Relaxed structures from a DFT study of these cases:
- tetrakis(dimethylamido)hafnium adsorbed on a full inhibitor layer of thiophene (bound by thiophene → C4H4S*; 2.5 per nm²) on bare Ru(0001)
- the reaction Hf(NMe2)4 → C8H23HfN4* + H* (by C-H scission; Hf(NMe2)4 = tetrakis(dimethylamido)hafnium) at a full inhibitor layer of thiophene (bound by thiophene → C4H4S*; 2.5 per nm²) on bare Ru(0001)
- the reaction Hf(NMe2)4 → Hf(NMe2)3* + NMe2* (Hf(NMe2)4 = tetrakis(dimethylamido)hafnium) at a full inhibitor layer of thiophene (bound by thiophene → C4H4S*; 2.5 per nm²) on bare Ru(0001)
- tetrakis(dimethylamido)hafnium adsorbed on a full inhibitor layer of thiophene (bound by thiophene → C4H4S*; 2.5 per nm²), less one molecule per cell, on bare Ru(0001)
- the reaction Hf(NMe2)4 → C8H23HfN4* + H* (by C-H scission; Hf(NMe2)4 = tetrakis(dimethylamido)hafnium) at a full inhibitor layer of thiophene (bound by thiophene → C4H4S*; 2.5 per nm²), less one molecule per cell, on bare Ru(0001)

They can include metastable forms and reference structures, such as a clean host or a free molecule. Learned potentials proposed many of the starting structures, and made any amorphous part.

A slab (C24H40HfN4Ru100S4), relaxed in r2SCAN+rVV10 with the first 50 atoms held:
173
Lattice="13.485 0 0 -6.7425 11.6784 0 0 0 27.5" pbc="T T F"
Ru 0 1.557 6
Ru 2.697 1.557 6
Ru 5.394 1.557 6
Ru 8.091 1.557 6
Ru 10.788 1.557 6
Ru -1.349 3.893 6
Ru 1.348 3.893 6
Ru 4.045 3.893 6
Ru 6.742 3.893 6
Ru 9.439 3.893 6
Ru -2.697 6.229 6
Ru 0 6.229 6
Ru 2.697 6.229 6
Ru 5.394 6.229 6
Ru 8.091 6.229 6
Ru -4.046 8.564 6
Ru -1.349 8.564 6
Ru 1.348 8.564 6
Ru 4.045 8.564 6
Ru 6.742 8.564 6
Ru -5.394 10.9 6
Ru -2.697 10.9 6
Ru 0 10.9 6
Ru 2.697 10.9 6
Ru 5.394 10.9 6
Ru 1.348 0.779 8.126
Ru 4.045 0.779 8.126
Ru 6.742 0.779 8.126
Ru 9.439 0.779 8.126
Ru 12.136 0.779 8.126
Ru 0 3.114 8.126
Ru 2.697 3.114 8.126
Ru 5.394 3.114 8.126
Ru 8.091 3.114 8.126
Ru 10.788 3.114 8.126
Ru -1.349 5.45 8.126
Ru 1.348 5.45 8.126
Ru 4.045 5.45 8.126
Ru 6.742 5.45 8.126
Ru 9.439 5.45 8.126
Ru -2.697 7.786 8.126
Ru 0 7.786 8.126
Ru 2.697 7.786 8.126
Ru 5.394 7.786 8.126
Ru 8.091 7.786 8.126
Ru -4.046 10.121 8.126
Ru -1.349 10.121 8.126
Ru 1.348 10.121 8.126
Ru 4.045 10.121 8.126
Ru 6.742 10.121 8.126
Ru 5.394 1.54 10.241
Ru 2.699 1.569 10.208
Ru 8.099 1.552 10.245
Ru -1.349 3.906 10.215
Ru 4.033 3.879 10.237
Ru 6.743 3.889 10.243
Ru -0.009 6.219 10.246
Ru 5.395 6.233 10.225
Ru 8.088 6.244 10.212
Ru 1.361 8.57 10.223
Ru 4.046 8.571 10.249
Ru -2.689 10.899 10.234
Ru 0.001 10.899 10.229
Ru 5.377 10.9 10.206
Ru 0 1.57 10.267
Ru 10.79 1.557 10.262
Ru 1.357 3.872 10.287
Ru 9.432 3.904 10.259
Ru -2.696 6.226 10.283
Ru 2.696 6.218 10.251
Ru -4.061 8.548 10.254
Ru -1.361 8.564 10.253
Ru 6.741 8.558 10.261
Ru -5.397 10.907 10.258
Ru 2.713 10.899 10.256
Ru 1.358 0.787 12.313
Ru 6.768 0.76 12.277
Ru 12.142 0.798 12.338
Ru 5.48 3.078 12.324
Ru 8.109 3.084 12.271
Ru 10.762 3.138 12.298
Ru 6.718 5.434 12.285
Ru 1.386 5.451 12.342
Ru 4.074 5.473 12.312
Ru 0.01 7.809 12.293
Ru 2.729 7.757 12.27
Ru 5.345 7.759 12.283
Ru -4.052 10.1 12.298
Ru -1.315 10.124 12.277
Ru 1.345 10.099 12.303
Ru 6.731 10.145 12.291
Ru 4.106 0.712 12.35
Ru 0.002 3.083 12.387
Ru 9.42 5.436 12.383
Ru -2.695 7.813 12.371
Ru 9.403 0.829 12.458
Ru 2.748 3.149 12.519
Ru -1.322 5.53 12.475
Ru 8.039 7.872 12.473
Ru 3.998 10.054 12.482
C -1.377 3.956 13.738
C 7.964 6.262 13.707
C 2.754 1.536 13.764
C 5.319 10.915 13.762
H 11.091 3.552 14.123
H 6.937 5.787 14.074
H 1.767 1.05 14.16
H 6.24 10.386 14.193
S 3.866 4.287 14.293
S -0.349 6.73 14.276
S -4.627 9.096 14.31
S 2.524 10.048 14.309
C 5.286 3.247 14.446
C 9.19 0.14 14.495
C 11.731 0.432 14.464
C 3.904 1.078 14.484
C 5.125 1.833 14.521
C 1.073 5.706 14.503
C -3.178 8.069 14.523
C 10.369 0.922 14.563
C -0.282 3.544 14.556
C 9.032 5.863 14.563
C 0.877 4.328 14.759
C -3.33 6.685 14.787
H 5.989 1.29 14.903
H 8.307 0.483 15.027
H 10.256 1.887 15.047
H 6.143 3.678 14.954
H 1.907 6.193 15.002
H 4.412 7.17 14.961
H -2.362 8.563 15.043
H 3.855 0.176 15.088
H 12.454 0.845 15.163
H -0.367 2.652 15.168
H 8.948 4.954 15.153
H 1.68 3.827 15.284
H -2.51 6.216 15.316
H -0.498 10.668 15.388
H 4.878 8.789 15.48
H -0.007 8.998 15.647
C 4.637 7.789 15.851
C -0.244 9.924 16.17
H 5.554 7.373 16.304
H 3.165 5.74 16.745
N 3.544 7.828 16.799
H -1.157 9.762 16.768
N 0.856 10.344 16.996
H 6.292 11.097 16.999
H 7.094 0.731 17.153
H 11.541 1.354 17.204
Hf 2.74 9.625 17.413
C 3.367 6.551 17.46
N 4.244 11.02 17.54
H 9.835 1.102 17.583
H 5.73 9.525 17.578
C 5.621 10.602 17.72
C 10.845 0.753 17.812
C 0.519 11.515 17.779
H 4.271 6.256 18.019
H 2.535 6.597 18.166
H -0.397 11.359 18.369
H 8.059 0.078 18.492
H 5.994 10.847 18.727
H 11.059 0.995 18.865
H 0.278 9.098 19.321
N 2.371 9.115 19.347
H 4.437 9.003 19.728
C 1.104 8.884 20.001
C 3.482 8.837 20.233
H 1.005 7.838 20.334
H 3.47 7.792 20.582
H 0.987 9.514 20.897
H 3.463 9.479 21.127

A slab (C24H40HfN4Ru100S4), relaxed in r2SCAN+rVV10 with the first 50 atoms held:
173
Lattice="13.485 0 0 -6.7425 11.6784 0 0 0 27.5" pbc="T T F"
Ru 0 1.557 6
Ru 2.697 1.557 6
Ru 5.394 1.557 6
Ru 8.091 1.557 6
Ru 10.788 1.557 6
Ru -1.349 3.893 6
Ru 1.348 3.893 6
Ru 4.045 3.893 6
Ru 6.742 3.893 6
Ru 9.439 3.893 6
Ru -2.697 6.229 6
Ru 0 6.229 6
Ru 2.697 6.229 6
Ru 5.394 6.229 6
Ru 8.091 6.229 6
Ru -4.046 8.564 6
Ru -1.349 8.564 6
Ru 1.348 8.564 6
Ru 4.045 8.564 6
Ru 6.742 8.564 6
Ru -5.394 10.9 6
Ru -2.697 10.9 6
Ru 0 10.9 6
Ru 2.697 10.9 6
Ru 5.394 10.9 6
Ru 1.348 0.779 8.126
Ru 4.045 0.779 8.126
Ru 6.742 0.779 8.126
Ru 9.439 0.779 8.126
Ru 12.136 0.779 8.126
Ru 0 3.114 8.126
Ru 2.697 3.114 8.126
Ru 5.394 3.114 8.126
Ru 8.091 3.114 8.126
Ru 10.788 3.114 8.126
Ru -1.349 5.45 8.126
Ru 1.348 5.45 8.126
Ru 4.045 5.45 8.126
Ru 6.742 5.45 8.126
Ru 9.439 5.45 8.126
Ru -2.697 7.786 8.126
Ru 0 7.786 8.126
Ru 2.697 7.786 8.126
Ru 5.394 7.786 8.126
Ru 8.091 7.786 8.126
Ru -4.046 10.121 8.126
Ru -1.349 10.121 8.126
Ru 1.348 10.121 8.126
Ru 4.045 10.121 8.126
Ru 6.742 10.121 8.126
Ru 5.394 1.54 10.24
Ru 2.698 1.57 10.208
Ru 8.099 1.552 10.244
Ru -1.349 3.906 10.216
Ru 4.032 3.879 10.238
Ru 6.742 3.889 10.244
Ru -0.008 6.218 10.247
Ru 5.395 6.233 10.224
Ru 8.089 6.244 10.212
Ru 1.361 8.57 10.223
Ru 4.047 8.571 10.247
Ru -2.689 10.899 10.232
Ru 0 10.898 10.227
Ru 5.377 10.9 10.206
Ru 0 1.571 10.268
Ru 10.789 1.557 10.263
Ru 1.356 3.872 10.288
Ru 9.432 3.904 10.259
Ru -2.696 6.226 10.284
Ru 2.696 6.217 10.252
Ru -4.061 8.549 10.254
Ru -1.361 8.564 10.253
Ru 6.741 8.558 10.259
Ru -5.398 10.908 10.258
Ru 2.712 10.899 10.255
Ru 4.106 0.711 12.346
Ru 1.359 0.787 12.315
Ru 6.767 0.761 12.276
Ru 12.142 0.796 12.338
Ru 5.48 3.077 12.323
Ru 8.108 3.084 12.271
Ru 10.761 3.138 12.298
Ru 6.718 5.435 12.285
Ru 1.387 5.452 12.345
Ru 4.076 5.474 12.313
Ru 0.01 7.809 12.293
Ru 2.731 7.758 12.27
Ru 5.347 7.762 12.279
Ru -4.053 10.1 12.297
Ru -1.315 10.124 12.276
Ru 1.343 10.099 12.3
Ru 6.73 10.145 12.292
Ru 0 3.084 12.389
Ru 9.419 5.437 12.383
Ru -2.694 7.813 12.37
Ru 9.402 0.83 12.457
Ru 2.75 3.15 12.523
Ru -1.322 5.53 12.476
Ru 8.039 7.873 12.474
Ru 3.997 10.051 12.484
C -1.383 3.957 13.74
C 7.963 6.263 13.708
C 2.76 1.536 13.763
C 5.316 10.913 13.764
H 11.087 3.551 14.124
H 6.936 5.79 14.075
H 1.775 1.051 14.162
H 6.236 10.383 14.197
S 3.873 4.291 14.296
S -0.348 6.733 14.279
S -4.623 9.097 14.308
S 2.514 10.045 14.305
C 5.291 3.247 14.45
C 9.186 0.136 14.497
C 11.726 0.431 14.464
C 3.913 1.078 14.481
C 5.13 1.836 14.53
C 1.073 5.705 14.498
C -3.176 8.069 14.523
C 10.364 0.915 14.573
C -0.286 3.543 14.553
C 9.032 5.864 14.563
C 0.878 4.325 14.743
C -3.329 6.684 14.786
H 5.995 1.293 14.91
H 6.154 3.681 14.946
H 8.301 0.48 15.023
H 1.906 6.186 15.005
H 4.08 7.129 15.034
H -2.359 8.562 15.045
H 3.865 0.169 15.076
H 10.25 1.88 15.057
H 12.453 0.85 15.154
H -0.371 2.655 15.172
H 8.948 4.954 15.153
H 1.683 3.822 15.264
H -2.509 6.214 15.314
H -0.462 10.631 15.4
H 4.718 8.692 15.53
H 0.014 8.977 15.773
C 4.418 7.711 15.91
C -0.231 9.936 16.232
H 5.324 7.21 16.292
H -1.158 9.815 16.817
H 2.843 5.777 16.917
N 3.403 7.826 16.936
H 6.287 11.019 16.935
H 7.12 0.802 17.069
N 0.853 10.403 17.056
H 11.594 1.328 17.188
Hf 2.71 9.664 17.537
C 3.179 6.564 17.61
H 5.702 9.469 17.551
N 4.263 11.01 17.567
H 9.904 1.122 17.653
C 5.633 10.551 17.689
C 10.915 0.748 17.834
C 0.51 11.624 17.753
H 4.102 6.19 18.082
H -0.426 11.519 18.323
H 2.421 6.675 18.387
H 8.032 0.22 18.475
H 6.057 10.79 18.677
H 11.186 0.99 18.874
H 0.264 9.316 19.499
N 2.357 9.267 19.498
H 4.424 9.102 19.854
C 1.092 9.138 20.186
C 3.473 9.022 20.388
H 0.966 8.131 20.614
H 3.426 8.014 20.828
H 1.008 9.851 21.021
H 3.498 9.742 21.221

A slab (C24H40HfN4Ru100S4), relaxed in r2SCAN+rVV10 with the first 50 atoms held:
173
Lattice="13.485 0 0 -6.7425 11.6784 0 0 0 27.5" pbc="T T F"
Ru 0 1.557 6
Ru 2.697 1.557 6
Ru 5.394 1.557 6
Ru 8.091 1.557 6
Ru 10.788 1.557 6
Ru -1.349 3.893 6
Ru 1.348 3.893 6
Ru 4.045 3.893 6
Ru 6.742 3.893 6
Ru 9.439 3.893 6
Ru -2.697 6.229 6
Ru 0 6.229 6
Ru 2.697 6.229 6
Ru 5.394 6.229 6
Ru 8.091 6.229 6
Ru -4.046 8.564 6
Ru -1.349 8.564 6
Ru 1.348 8.564 6
Ru 4.045 8.564 6
Ru 6.742 8.564 6
Ru -5.394 10.9 6
Ru -2.697 10.9 6
Ru 0 10.9 6
Ru 2.697 10.9 6
Ru 5.394 10.9 6
Ru 1.348 0.779 8.126
Ru 4.045 0.779 8.126
Ru 6.742 0.779 8.126
Ru 9.439 0.779 8.126
Ru 12.136 0.779 8.126
Ru 0 3.114 8.126
Ru 2.697 3.114 8.126
Ru 5.394 3.114 8.126
Ru 8.091 3.114 8.126
Ru 10.788 3.114 8.126
Ru -1.349 5.45 8.126
Ru 1.348 5.45 8.126
Ru 4.045 5.45 8.126
Ru 6.742 5.45 8.126
Ru 9.439 5.45 8.126
Ru -2.697 7.786 8.126
Ru 0 7.786 8.126
Ru 2.697 7.786 8.126
Ru 5.394 7.786 8.126
Ru 8.091 7.786 8.126
Ru -4.046 10.121 8.126
Ru -1.349 10.121 8.126
Ru 1.348 10.121 8.126
Ru 4.045 10.121 8.126
Ru 6.742 10.121 8.126
Ru 5.394 1.537 10.241
Ru 2.699 1.567 10.208
Ru 8.101 1.551 10.245
Ru -1.349 3.906 10.218
Ru 4.032 3.875 10.234
Ru 6.744 3.889 10.236
Ru -0.008 6.216 10.245
Ru 5.395 6.239 10.227
Ru 8.089 6.245 10.208
Ru 1.357 8.57 10.213
Ru 4.048 8.571 10.25
Ru -2.688 10.898 10.237
Ru 0.002 10.898 10.233
Ru 5.375 10.902 10.206
Ru 0 1.574 10.265
Ru 10.783 1.559 10.262
Ru 1.357 3.87 10.289
Ru 9.432 3.903 10.258
Ru -2.693 6.226 10.283
Ru 2.698 6.219 10.254
Ru -4.059 8.548 10.255
Ru -1.361 8.562 10.251
Ru 6.744 8.56 10.254
Ru -5.396 10.906 10.253
Ru 2.714 10.903 10.256
Ru 1.351 0.78 12.309
Ru 6.77 0.755 12.277
Ru 12.14 0.813 12.333
Ru 5.476 3.078 12.3
Ru 8.106 3.084 12.27
Ru 10.758 3.141 12.298
Ru 4.071 5.442 12.34
Ru 6.725 5.427 12.28
Ru 1.38 5.45 12.341
Ru 0.016 7.801 12.291
Ru 2.716 7.768 12.275
Ru 5.363 7.773 12.305
Ru -4.056 10.095 12.298
Ru -1.316 10.118 12.274
Ru 1.344 10.095 12.297
Ru 6.727 10.143 12.28
Ru 4.108 0.706 12.361
Ru 0.001 3.087 12.39
Ru 9.425 5.435 12.38
Ru -2.694 7.81 12.372
Ru 9.395 0.834 12.497
Ru 2.743 3.134 12.519
Ru -1.317 5.534 12.487
Ru 8.037 7.859 12.477
Ru 4.004 10.075 12.484
H 4.049 7.021 13.367
C -1.386 3.957 13.744
C 7.972 6.243 13.705
C 5.327 10.963 13.75
C 2.724 1.516 13.759
H 1.724 1.036 14.146
H 11.083 3.547 14.123
H 6.958 5.708 14.058
H 6.294 10.485 14.156
S 3.871 4.209 14.304
S -0.326 6.748 14.298
S -4.634 9.086 14.313
S 2.523 10.037 14.311
C 5.289 3.158 14.419
C 9.168 0.134 14.523
C 11.715 0.462 14.472
C 3.856 1.031 14.493
C 5.096 1.743 14.509
C 1.081 5.691 14.501
C -3.184 8.061 14.523
C 10.342 0.929 14.578
C -0.293 3.542 14.563
C 9.038 5.851 14.566
C 0.873 4.316 14.757
C -3.326 6.677 14.787
H 5.955 1.185 14.881
H 6.154 3.572 14.931
H 1.945 6.154 14.972
H -2.365 8.558 15.035
H 5.121 9.09 15.01
H 3.781 0.116 15.074
H 8.282 0.457 15.061
H 10.219 1.894 15.063
H 8.965 4.931 15.143
H -0.125 9.662 15.115
H 12.435 0.887 15.169
H -0.378 2.649 15.174
H 1.677 3.804 15.27
H -2.499 6.209 15.306
H 6 7.469 15.296
C 5.129 8.105 15.456
H -0.825 11.044 15.978
C -0.367 10.051 16.107
N 4.159 7.758 16.233
H 5.062 5.858 16.424
H -1.141 9.406 16.554
H 3.318 5.893 16.726
C 4.25 6.443 16.862
Hf 2.689 9.338 17.004
N 0.799 10.117 16.952
H 11.041 1.154 17.372
H 0.809 7.251 17.511
H 6.002 11.024 17.451
H 9.334 0.733 17.565
N 3.911 10.785 17.676
C 10.341 0.5 17.911
H 4.411 6.564 17.935
H 5.488 9.408 17.953
C 5.276 10.474 18.066
H 6.796 0.006 18.164
C 0.443 10.659 18.256
C 1.31 7.16 18.484
H 1.675 6.124 18.568
N 2.381 8.126 18.611
H -0.33 10.051 18.75
H 1.306 10.696 18.928
H 10.412 0.753 18.979
H 5.459 10.738 19.117
H 0.539 7.299 19.257
C 3.039 8.045 19.889
H 3.836 8.788 19.962
H 3.486 7.052 20.063
H 2.337 8.222 20.719

A slab (C24H40HfN4Ru100S4), relaxed in r2SCAN+rVV10 with the first 50 atoms held:
173
Lattice="13.485 0 0 -6.7425 11.6784 0 0 0 27.5" pbc="T T F"
Ru 0 1.557 6
Ru 2.697 1.557 6
Ru 5.394 1.557 6
Ru 8.091 1.557 6
Ru 10.788 1.557 6
Ru -1.349 3.893 6
Ru 1.348 3.893 6
Ru 4.045 3.893 6
Ru 6.742 3.893 6
Ru 9.439 3.893 6
Ru -2.697 6.229 6
Ru 0 6.229 6
Ru 2.697 6.229 6
Ru 5.394 6.229 6
Ru 8.091 6.229 6
Ru -4.046 8.564 6
Ru -1.349 8.564 6
Ru 1.348 8.564 6
Ru 4.045 8.564 6
Ru 6.742 8.564 6
Ru -5.394 10.9 6
Ru -2.697 10.9 6
Ru 0 10.9 6
Ru 2.697 10.9 6
Ru 5.394 10.9 6
Ru 1.348 0.779 8.126
Ru 4.045 0.779 8.126
Ru 6.742 0.779 8.126
Ru 9.439 0.779 8.126
Ru 12.136 0.779 8.126
Ru 0 3.114 8.126
Ru 2.697 3.114 8.126
Ru 5.394 3.114 8.126
Ru 8.091 3.114 8.126
Ru 10.788 3.114 8.126
Ru -1.349 5.45 8.126
Ru 1.348 5.45 8.126
Ru 4.045 5.45 8.126
Ru 6.742 5.45 8.126
Ru 9.439 5.45 8.126
Ru -2.697 7.786 8.126
Ru 0 7.786 8.126
Ru 2.697 7.786 8.126
Ru 5.394 7.786 8.126
Ru 8.091 7.786 8.126
Ru -4.046 10.121 8.126
Ru -1.349 10.121 8.126
Ru 1.348 10.121 8.126
Ru 4.045 10.121 8.126
Ru 6.742 10.121 8.126
Ru 5.394 1.539 10.241
Ru 2.7 1.569 10.209
Ru 8.103 1.551 10.247
Ru -1.348 3.905 10.216
Ru 4.033 3.875 10.237
Ru 6.743 3.888 10.239
Ru -0.008 6.217 10.242
Ru 5.396 6.237 10.227
Ru 8.089 6.245 10.21
Ru -1.361 8.563 10.249
Ru 1.356 8.572 10.208
Ru 4.045 8.572 10.245
Ru -2.689 10.899 10.237
Ru 0.002 10.9 10.233
Ru 5.374 10.9 10.21
Ru 0 1.572 10.269
Ru 10.786 1.557 10.262
Ru 1.358 3.87 10.29
Ru 9.431 3.904 10.257
Ru -2.695 6.226 10.281
Ru 2.697 6.22 10.254
Ru -4.06 8.549 10.254
Ru 6.749 8.563 10.253
Ru -5.397 10.907 10.257
Ru 2.714 10.901 10.257
Ru 1.356 0.784 12.314
Ru 6.769 0.759 12.278
Ru 12.143 0.805 12.34
Ru 5.477 3.081 12.313
Ru 8.107 3.084 12.271
Ru 10.758 3.14 12.295
Ru 4.072 5.445 12.339
Ru 6.725 5.427 12.28
Ru 1.379 5.45 12.337
Ru 0.015 7.802 12.289
Ru 2.715 7.774 12.275
Ru 5.366 7.773 12.281
Ru -4.053 10.095 12.299
Ru -1.317 10.121 12.274
Ru 1.339 10.1 12.299
Ru 6.732 10.143 12.288
Ru 4.107 0.71 12.356
Ru 0.002 3.085 12.393
Ru 9.424 5.435 12.382
Ru -2.692 7.809 12.367
Ru 9.403 0.836 12.493
Ru 2.747 3.146 12.527
Ru -1.319 5.53 12.477
Ru 8.04 7.861 12.479
Ru 3.998 10.065 12.497
H 4.012 7.022 13.337
C -1.392 3.957 13.738
C 7.968 6.245 13.709
C 2.738 1.526 13.762
C 5.328 10.932 13.752
H 11.067 3.565 14.113
H 6.949 5.732 14.062
H 1.744 1.037 14.152
H 6.279 10.415 14.152
S 3.861 4.252 14.331
S -0.326 6.722 14.28
S -4.609 9.079 14.314
S 2.499 10.078 14.318
C 5.282 3.211 14.431
C 9.191 0.181 14.529
C 11.75 0.445 14.472
C 3.881 1.056 14.485
C 5.112 1.793 14.493
C 1.079 5.666 14.499
C -3.167 8.04 14.521
C 10.389 0.946 14.577
C -0.312 3.533 14.569
C 9.03 5.844 14.571
C 0.856 4.295 14.773
C -3.326 6.657 14.791
H 5.98 1.245 14.858
H 6.148 3.626 14.94
H 10.293 1.92 15.049
H 1.926 6.131 14.999
H 5.663 7.661 15.018
H -2.345 8.527 15.036
H 3.823 0.151 15.085
H 8.309 0.539 15.052
H 8.948 4.924 15.145
H 12.485 0.859 15.16
H -0.41 2.636 15.17
H -0.641 10.8 15.202
H 1.651 3.783 15.3
H -2.503 6.182 15.31
H 4.041 7.113 15.491
H -0.14 9.141 15.46
C 4.962 7.562 15.856
C -0.432 10.053 15.988
H 6.667 9.4 16.23
N 4.679 8.864 16.461
H -1.377 9.856 16.518
H 5.395 6.895 16.605
C 5.665 9.662 16.58
N 0.595 10.488 16.913
H 6.726 0.842 17.013
Hf 2.435 9.593 16.952
H 5.504 10.633 17.036
H 9.76 0.847 17.228
H 0.607 6.202 17.302
H -0.079 7.831 17.3
N 1.996 7.751 17.672
C 0.145 11.643 17.661
H 3.03 5.904 17.771
C 0.658 7.19 17.781
H 11.304 0.784 18.093
C 10.237 0.513 18.153
H -0.815 11.439 18.156
C 2.954 6.863 18.306
H 3.949 7.308 18.341
N 3.308 10.769 18.348
H 7.611 0.235 18.43
H 0.37 7.066 18.834
H 9.806 1.096 18.98
H 2.654 6.641 19.34
H 5.03 10.466 19.543
C 3.94 10.306 19.564
H 3.76 9.239 19.714
H 3.551 10.836 20.444

A slab (C24H40HfN4Ru100S4), relaxed in r2SCAN+rVV10 with the first 50 atoms held:
173
Lattice="13.485 0 0 -6.7425 11.6784 0 0 0 27.5" pbc="T T F"
Ru 0 1.557 6
Ru 2.697 1.557 6
Ru 5.394 1.557 6
Ru 8.091 1.557 6
Ru 10.788 1.557 6
Ru -1.349 3.893 6
Ru 1.348 3.893 6
Ru 4.045 3.893 6
Ru 6.742 3.893 6
Ru 9.439 3.893 6
Ru -2.697 6.229 6
Ru 0 6.229 6
Ru 2.697 6.229 6
Ru 5.394 6.229 6
Ru 8.091 6.229 6
Ru -4.046 8.564 6
Ru -1.349 8.564 6
Ru 1.348 8.564 6
Ru 4.045 8.564 6
Ru 6.742 8.564 6
Ru -5.394 10.9 6
Ru -2.697 10.9 6
Ru 0 10.9 6
Ru 2.697 10.9 6
Ru 5.394 10.9 6
Ru 1.348 0.779 8.126
Ru 4.045 0.779 8.126
Ru 6.742 0.779 8.126
Ru 9.439 0.779 8.126
Ru 12.136 0.779 8.126
Ru 0 3.114 8.126
Ru 2.697 3.114 8.126
Ru 5.394 3.114 8.126
Ru 8.091 3.114 8.126
Ru 10.788 3.114 8.126
Ru -1.349 5.45 8.126
Ru 1.348 5.45 8.126
Ru 4.045 5.45 8.126
Ru 6.742 5.45 8.126
Ru 9.439 5.45 8.126
Ru -2.697 7.786 8.126
Ru 0 7.786 8.126
Ru 2.697 7.786 8.126
Ru 5.394 7.786 8.126
Ru 8.091 7.786 8.126
Ru -4.046 10.121 8.126
Ru -1.349 10.121 8.126
Ru 1.348 10.121 8.126
Ru 4.045 10.121 8.126
Ru 6.742 10.121 8.126
Ru 5.392 1.541 10.241
Ru 10.789 1.55 10.243
Ru 2.694 1.562 10.209
Ru 8.097 1.553 10.233
Ru -1.351 3.907 10.217
Ru 4.028 3.879 10.23
Ru 6.746 3.897 10.234
Ru 9.434 3.906 10.249
Ru -0.007 6.216 10.246
Ru 2.699 6.213 10.243
Ru 5.4 6.233 10.222
Ru 8.09 6.249 10.208
Ru -1.354 8.561 10.247
Ru 1.368 8.569 10.229
Ru 4.046 8.59 10.242
Ru -5.402 10.915 10.247
Ru -2.678 10.902 10.232
Ru 0.002 10.896 10.224
Ru 5.358 10.898 10.248
Ru -0.009 1.56 10.278
Ru 1.352 3.866 10.283
Ru -2.694 6.226 10.282
Ru -4.055 8.55 10.25
Ru 6.739 8.569 10.259
Ru 2.736 10.9 10.259
Ru 1.335 0.761 12.317
Ru 6.761 0.765 12.26
Ru 5.476 3.087 12.295
Ru 8.094 3.1 12.254
Ru 10.764 3.136 12.274
Ru 1.391 5.448 12.343
Ru 4.082 5.417 12.287
Ru 6.718 5.454 12.281
Ru 0.013 7.804 12.295
Ru 2.69 7.75 12.254
Ru 5.324 7.784 12.308
Ru -4.04 10.111 12.281
Ru -1.296 10.127 12.269
Ru 1.337 10.099 12.298
Ru 6.735 10.153 12.274
Ru 4.107 0.713 12.367
Ru 12.134 0.79 12.42
Ru 9.379 0.852 12.443
Ru -0.013 3.079 12.375
Ru 9.425 5.433 12.384
Ru -2.684 7.809 12.356
Ru 2.74 3.141 12.521
Ru -1.316 5.535 12.482
Ru 8.067 7.882 12.458
Ru 4.085 10.003 12.86
C -1.384 3.96 13.744
C 7.983 6.278 13.692
C 2.705 1.52 13.752
H 1.7 1.038 14.139
H 11.088 3.604 14.134
H 6.946 5.795 14.053
C 5.208 11.212 14.067
N 4.747 8.356 14.214
S 3.9 4.24 14.291
S -0.33 6.73 14.3
H 2.719 7.628 14.277
S -4.528 9.103 14.286
C 8.871 0.395 14.447
C 5.293 3.151 14.425
S 2.28 10.301 14.42
C 3.824 1.042 14.507
C 10.05 1.245 14.461
C -0.276 3.521 14.53
C 1.075 5.672 14.497
C -3.111 8.041 14.513
C 11.437 0.774 14.578
C 5.062 1.746 14.552
C 9.034 5.872 14.566
H 6.08 10.832 14.608
C 0.888 4.29 14.713
H 9.871 2.244 14.843
C -3.312 6.666 14.797
H 7.937 0.773 14.858
H 6.162 3.554 14.938
C 3.644 7.693 14.887
H 6.662 8.975 14.87
H 5.896 1.173 14.953
H -2.281 8.518 15.031
H 3.741 0.121 15.079
H -0.336 2.632 15.145
H 1.898 6.1 15.054
H 12.056 1.365 15.247
H 1.696 3.783 15.224
H 8.929 4.964 15.157
H 3.925 6.677 15.177
C 5.771 8.49 15.245
H -2.508 6.176 15.333
H 6.071 7.491 15.586
H 3.344 8.248 15.79
H 5.376 9.05 16.1
H 1.065 9.089 16.366
H 13.243 0.361 16.531
H 8.52 3.046 16.514
Hf 3.348 11.463 16.617
H 11.038 3.353 16.961
H 7.071 10.436 17.005
H 7.769 1.582 17.187
C 8.573 2.308 17.336
C 6.432 11.279 17.31
N 9.858 1.646 17.4
C 0.988 9.415 17.402
N 5.063 10.853 17.538
H -0.059 9.699 17.586
C 10.918 2.57 17.732
N 1.884 10.523 17.687
H 11.872 2.048 17.829
H 1.203 8.553 18.052
H 0.127 0.022 18.226
H 8.36 2.852 18.267
H 5.685 9.018 18.39
C 5.044 9.882 18.624
H 10.718 3.086 18.682
H 4.034 9.513 18.801
C 1.693 10.943 19.071
H 0.658 11.27 19.246
H 9.103 0.087 19.33
H 5.423 10.322 19.557
H 1.889 10.113 19.765
